Relaxed structures: Pmmn RuB2(100) on P63/mmc Tb(0001)

4 cells of RuB2(100) on 7 of Tb(0001), with [01-2] along [5-4-10]; the film is strained by +3.6% and +3.2% in the plane and −1.6% along its normal. The learned potential PET-MAD placed the film on the substrate, for up to three pairs of terminations. DFT then relaxed up to 6 Å on each side of the interface, with the rest of the substrate held and the rest of the film rigid, and the same atoms of each slab alone.

The interface (64 B, 32 Ru and 35 Tb atoms), relaxed in r2SCAN+rVV10:
131
Lattice="-1.8181 9.4469 0 -7.2722 -6.298 0 0 0 38.4" pbc="T T F"
Tb -7.272 -2.112 7.676
Tb -3.636 -2.112 7.676
Tb -5.454 1.037 7.676
Tb -1.818 1.037 7.676
Tb -7.272 4.186 7.676
Tb -3.636 4.186 7.676
Tb -1.818 7.335 7.676
Tb -7.272 -4.202 10.411
Tb -5.454 -1.053 10.411
Tb -1.818 -1.053 10.411
Tb -7.272 2.096 10.411
Tb -3.636 2.096 10.411
Tb -5.454 5.245 10.411
Tb -1.818 5.245 10.411
Tb -7.272 -2.099 13.27
Tb -3.636 -2.099 13.27
Tb -5.454 1.05 13.27
Tb -1.818 1.05 13.27
Tb -7.272 4.199 13.27
Tb -3.636 4.199 13.27
Tb -1.818 7.348 13.27
Tb -1.698 -1.028 15.912
Tb -5.568 5.091 15.939
Tb -7.208 -4.112 15.986
Tb -5.316 -1.008 16.033
Tb -2.16 5.28 16.032
Tb -3.673 2.108 16.073
Tb -7.319 1.935 16.4
Tb -3.135 -2.494 18.563
Tb -7.542 -1.481 18.565
Tb -1.708 1.186 18.563
Tb -5.961 -4.135 19.643
Tb -4.756 0.17 19.588
Tb -3.422 4.012 19.579
Tb -1.954 7.801 19.637
B -4.047 6.408 20.92
B -3.984 -2.429 21.045
B -6.73 -1.475 21.031
B -0.846 0.888 20.95
B -2.6 1.53 20.962
B -1.202 5.415 20.988
B -7.078 3.01 21.135
Ru -1.052 3.129 21.138
Ru -2.47 -0.798 21.156
Ru -6.963 0.745 21.227
B -5.456 2.496 21.155
Ru -5.612 4.663 21.243
B -7.265 -4.553 22.397
Ru -5.676 -2.809 22.438
B -4.129 -1.225 22.428
B -5.874 -0.617 22.442
Ru -4.297 1.158 22.382
Ru -8.824 2.712 22.374
B -2.74 2.714 22.405
Ru -2.92 5.069 22.392
B -1.409 6.644 22.419
B -3.188 7.255 22.378
B -4.477 3.349 22.471
B -7.322 4.316 22.465
B -0.88 0.833 23.835
B -2.614 1.436 23.84
B -1.259 5.38 23.85
B -4.053 6.346 23.836
B -3.98 -2.5 23.86
B -6.788 -1.529 23.867
Ru -2.456 -0.919 23.918
Ru -7.003 0.657 23.934
B -5.422 2.418 23.877
B -7.164 3.015 23.869
Ru -1.092 3.027 23.902
Ru -5.641 4.608 23.949
Ru -5.662 -2.827 25.237
Ru -4.3 1.106 25.218
Ru -8.855 2.681 25.218
Ru -2.939 5.045 25.224
B -7.253 -4.576 25.267
B -4.137 -1.241 25.274
B -5.881 -0.641 25.282
B -2.773 2.689 25.269
B -4.512 3.298 25.284
B -7.332 4.272 25.284
B -1.416 6.63 25.277
B -3.159 7.233 25.268
B -4.004 -2.545 26.683
B -6.796 -1.575 26.683
Ru -2.469 -0.946 26.709
Ru -7.014 0.628 26.709
B -0.887 0.786 26.683
B -2.641 1.392 26.683
B -5.432 2.361 26.683
B -7.186 2.966 26.683
Ru -1.105 2.99 26.709
Ru -5.651 4.564 26.709
B -1.277 5.328 26.683
B -4.069 6.297 26.683
Ru -5.682 -2.874 28.014
Ru -4.319 1.063 28.014
Ru -8.864 2.637 28.014
Ru -2.955 4.999 28.014
B -7.257 -4.627 28.096
B -4.165 -1.291 28.096
B -5.893 -0.691 28.096
B -2.801 2.645 28.096
B -4.53 3.245 28.096
B -7.347 4.219 28.096
B -1.438 6.581 28.096
B -3.166 7.181 28.096
B -4.008 -2.61 29.535
B -6.836 -1.629 29.536
B -0.927 0.733 29.536
B -2.644 1.326 29.535
B -5.473 2.307 29.536
B -7.19 2.9 29.535
B -1.281 5.262 29.535
B -4.109 6.244 29.536
Ru -2.49 -1 29.576
Ru -7.035 0.575 29.576
Ru -1.126 2.937 29.576
Ru -5.671 4.511 29.576
B -7.193 -4.652 30.738
Ru -5.695 -2.902 30.711
B -4.237 -1.274 30.74
B -5.83 -0.716 30.738
Ru -4.332 1.034 30.711
Ru -8.877 2.609 30.711
B -2.874 2.662 30.74
B -4.466 3.22 30.738
B -7.419 4.237 30.74
Ru -2.968 4.971 30.711
B -1.51 6.598 30.74
B -3.103 7.156 30.738

The strained slab of Pmmn RuB2(100) alone (64 B and 32 Ru atoms), relaxed in r2SCAN+rVV10:
96
Lattice="-1.8181 9.4469 0 -7.2722 -6.298 0 0 0 23.04" pbc="T T F"
B -3.885 -2.497 6.712
B -6.817 -1.481 6.712
B -0.908 0.881 6.712
B -2.522 1.44 6.712
B -5.454 2.455 6.712
B -7.067 3.014 6.712
B -1.158 5.376 6.712
B -4.09 6.391 6.712
Ru -2.418 -0.87 6.824
Ru -6.963 0.705 6.824
Ru -1.055 3.066 6.824
Ru -5.6 4.641 6.824
Ru -5.641 -2.827 7.852
Ru -4.278 1.11 7.852
Ru -8.823 2.684 7.852
Ru -2.914 5.046 7.852
B -7.194 -4.54 7.962
B -4.117 -1.197 7.962
B -5.831 -0.603 7.962
B -2.753 2.739 7.962
B -4.467 3.333 7.962
B -7.299 4.313 7.962
B -1.39 6.675 7.962
B -3.104 7.269 7.962
B -3.968 -2.518 9.39
B -6.765 -1.549 9.39
B -0.856 0.813 9.39
B -2.604 1.418 9.39
B -5.401 2.387 9.39
B -7.149 2.993 9.39
B -1.241 5.355 9.39
B -4.038 6.324 9.39
Ru -2.442 -0.939 9.497
Ru -6.987 0.635 9.497
Ru -1.078 2.997 9.497
Ru -5.624 4.572 9.497
Ru -5.656 -2.869 10.733
Ru -4.292 1.067 10.733
Ru -8.837 2.642 10.733
Ru -2.929 5.004 10.733
B -7.242 -4.61 10.818
B -4.123 -1.283 10.819
B -5.879 -0.674 10.818
B -2.76 2.654 10.819
B -4.515 3.262 10.818
B -7.305 4.228 10.819
B -1.396 6.59 10.819
B -3.151 7.198 10.818
B -3.996 -2.593 12.226
B -6.788 -1.623 12.225
B -0.879 0.738 12.225
B -2.633 1.344 12.226
B -5.424 2.313 12.225
B -7.178 2.918 12.226
B -1.269 5.28 12.226
B -4.061 6.249 12.225
Ru -2.461 -0.994 12.251
Ru -7.006 0.58 12.251
Ru -1.097 2.942 12.251
Ru -5.643 4.516 12.251
B -7.249 -4.675 13.638
Ru -5.674 -2.922 13.556
B -4.157 -1.339 13.638
B -5.885 -0.739 13.638
Ru -4.311 1.015 13.556
Ru -8.856 2.589 13.556
B -2.793 2.597 13.638
B -4.522 3.197 13.638
B -7.339 4.171 13.638
Ru -2.947 4.951 13.556
B -1.43 6.533 13.638
B -3.158 7.134 13.638
B -4 -2.658 15.077
B -6.828 -1.677 15.078
Ru -2.482 -1.047 15.118
Ru -7.027 0.527 15.118
B -0.92 0.685 15.078
B -2.637 1.278 15.077
B -5.465 2.259 15.078
B -7.182 2.852 15.077
Ru -1.118 2.889 15.118
Ru -5.663 4.463 15.118
B -1.273 5.214 15.077
B -4.101 6.196 15.078
B -7.185 -4.7 16.281
Ru -5.687 -2.95 16.253
B -4.229 -1.322 16.282
B -5.822 -0.764 16.281
Ru -4.324 0.986 16.253
Ru -8.869 2.561 16.253
B -2.866 2.614 16.282
B -4.458 3.172 16.281
B -7.411 4.189 16.282
Ru -2.96 4.923 16.253
B -1.502 6.55 16.282
B -3.095 7.108 16.281
